Relaxed structures: Pnnm Bi2O2S(110) on Fd-3m Ge(100)

1 cell of Bi2O2S(110) on 3 of Ge(100), with [001] along [011]; the film is strained by +4.3% and −4.2% in the plane and +0.3% along its normal. The learned potential PET-MAD placed the film on the substrate, for up to three pairs of terminations. DFT then relaxed up to 6 Å on each side of the interface, with the rest of the substrate held and the rest of the film rigid, and the same atoms of each slab alone.

The interface (24 Bi, 48 Ge, 6 H, 24 O and 12 S atoms), relaxed in r2SCAN+rVV10:
114
Lattice="4.0008 0 0 0 12.0024 0 0 0 60.48" pbc="T T F"
H 1.194 2.016 7.782
H 2.812 2.007 7.787
H 1.194 6.016 7.782
H 2.812 6.008 7.787
H 1.194 10.017 7.782
H 2.812 10.009 7.787
Ge 0.005 2.009 8.727
Ge 0.005 6.01 8.727
Ge 0.005 10.011 8.727
Ge 0.003 0.008 10.104
Ge 0.003 4.009 10.104
Ge 0.003 8.01 10.104
Ge 2.004 0.005 11.513
Ge 2.004 4.005 11.513
Ge 2.004 8.006 11.513
Ge 2.001 2.004 12.934
Ge 2.001 6.005 12.934
Ge 2.001 10.006 12.934
Ge 0 2 14.351
Ge 0 6.001 14.351
Ge 0 10.002 14.351
Ge 0 0 15.765
Ge 0 4.001 15.765
Ge 0 8.002 15.765
Ge 2 0 17.18
Ge 2 4.001 17.18
Ge 2 8.002 17.18
Ge 2 2 18.594
Ge 2 6.001 18.594
Ge 2 10.002 18.594
Ge 0 2 20.009
Ge 0 6.001 20.009
Ge 0 10.002 20.009
Ge 0 0 21.423
Ge 0 4.001 21.423
Ge 0 8.002 21.423
Ge 2 0 22.838
Ge 2 4.001 22.838
Ge 2 8.002 22.838
Ge 2 2 24.252
Ge 2 6.001 24.252
Ge 2 10.002 24.252
Ge 3.992 2.037 25.661
Ge 3.996 5.995 25.666
Ge 3.998 9.982 25.689
Ge 0.019 0.04 27.042
Ge 0.057 4.011 27.119
Ge 0.044 7.961 27.113
Ge 2.011 11.947 28.477
Ge 2.061 4.122 28.6
Ge 2.05 7.969 28.57
Ge 1.382 9.998 29.728
Ge 1.599 1.977 29.812
Ge 1.299 6.064 30.038
Bi 3.909 4.026 31.587
O 2.252 5.593 31.672
S 2.057 2.081 32.091
Bi 2.063 10.127 32.401
O 0.214 11.287 32.684
S 0.26 8.107 33.117
O 0.235 4.845 33.645
Bi 2.027 6.28 33.753
Bi 0.178 0.165 34.627
O 2.175 11.216 34.563
Bi 0.186 3.496 35.516
O 2.16 4.631 35.769
Bi 2.168 9.392 35.991
O 0.175 10.569 36.198
S 2.149 1.568 36.917
S 0.182 7.394 36.956
O 0.168 4.263 37.573
Bi 2.169 5.447 37.831
O 2.168 10.116 38.057
Bi 0.17 11.234 38.519
Bi 0.167 2.537 38.953
O 2.169 3.658 39.416
Bi 2.168 8.325 39.643
O 0.17 9.511 39.902
S 2.169 0.318 40.584
S 0.17 6.319 40.582
O 0.168 3.118 41.265
Bi 2.169 4.303 41.523
O 2.168 8.972 41.748
Bi 0.17 10.089 42.211
Bi 0.167 1.393 42.645
O 2.169 2.514 43.108
Bi 2.168 7.18 43.335
O 0.17 8.366 43.594
S 0.17 5.175 44.274
S 2.169 11.175 44.276
O 0.168 1.974 44.956
Bi 2.169 3.158 45.215
O 2.168 7.827 45.441
Bi 0.17 8.945 45.903
Bi 0.167 0.248 46.337
O 2.169 1.369 46.8
Bi 2.168 6.036 47.027
O 0.17 7.221 47.286
S 0.17 4.03 47.966
S 2.169 10.031 47.968
O 0.185 0.866 48.697
Bi 2.266 2.109 48.88
O 2.14 6.774 49.088
Bi 3.91 8.057 49.39
Bi 0.234 11.296 50.325
O 2.215 0.404 50.604
Bi 2.067 5.141 50.912
O 0.05 6.38 51.005
S 3.97 3.095 51.621
S 2.27 9.056 51.642
O 0.213 0.024 52.389
Bi 2.43 1.188 52.598
O 2.086 6.039 52.854
Bi 3.79 7.35 52.899

The strained slab of Pnnm Bi2O2S(110) alone (24 Bi, 24 O and 12 S atoms), relaxed in r2SCAN+rVV10:
60
Lattice="4.0008 0 0 0 12.0024 0 0 0 34.56" pbc="T T F"
Bi 3.755 4.121 6.807
O 2.062 5.448 6.848
Bi 1.828 10.264 7.114
O 0.052 11.448 7.318
S 2.201 2.426 8.025
S 0.193 8.401 8.044
O 0.051 5.087 8.697
Bi 1.924 6.304 8.794
O 2.044 11.043 9.108
Bi 3.978 0.147 9.37
Bi 3.838 3.403 10.337
O 2.042 4.676 10.618
Bi 1.944 9.334 10.843
O 0.044 10.569 11.012
S 2.124 1.479 11.737
S 0.08 7.389 11.794
O 0.023 4.216 12.427
Bi 2.023 5.401 12.686
O 2.023 10.07 12.911
Bi 0.024 11.188 13.374
Bi 0.021 2.491 13.808
O 2.024 3.612 14.271
Bi 2.023 8.278 14.497
O 0.024 9.464 14.756
S 2.024 0.271 15.438
S 0.025 6.273 15.436
O 0.023 3.072 16.119
Bi 2.023 4.256 16.378
O 2.023 8.925 16.603
Bi 0.024 10.043 17.066
Bi 0.021 1.346 17.5
O 2.024 2.467 17.963
Bi 2.023 7.134 18.189
O 0.024 8.32 18.448
S 0.025 5.128 19.128
S 2.024 11.129 19.13
O 0.023 1.927 19.811
Bi 2.023 3.112 20.07
O 2.023 7.781 20.295
Bi 0.024 8.899 20.758
Bi 0.021 0.202 21.192
O 2.024 1.323 21.655
Bi 2.023 5.989 21.881
O 0.024 7.175 22.14
S 0.025 3.984 22.82
S 2.024 9.984 22.822
O 0.04 0.82 23.551
Bi 2.121 2.063 23.734
O 1.994 6.728 23.942
Bi 3.764 8.011 24.244
Bi 0.088 11.25 25.179
O 2.07 0.358 25.458
Bi 1.922 5.095 25.766
O 3.906 6.334 25.859
S 3.824 3.049 26.475
S 2.124 9.009 26.496
O 0.068 11.98 27.244
Bi 2.285 1.141 27.453
O 1.94 5.993 27.709
Bi 3.645 7.303 27.753
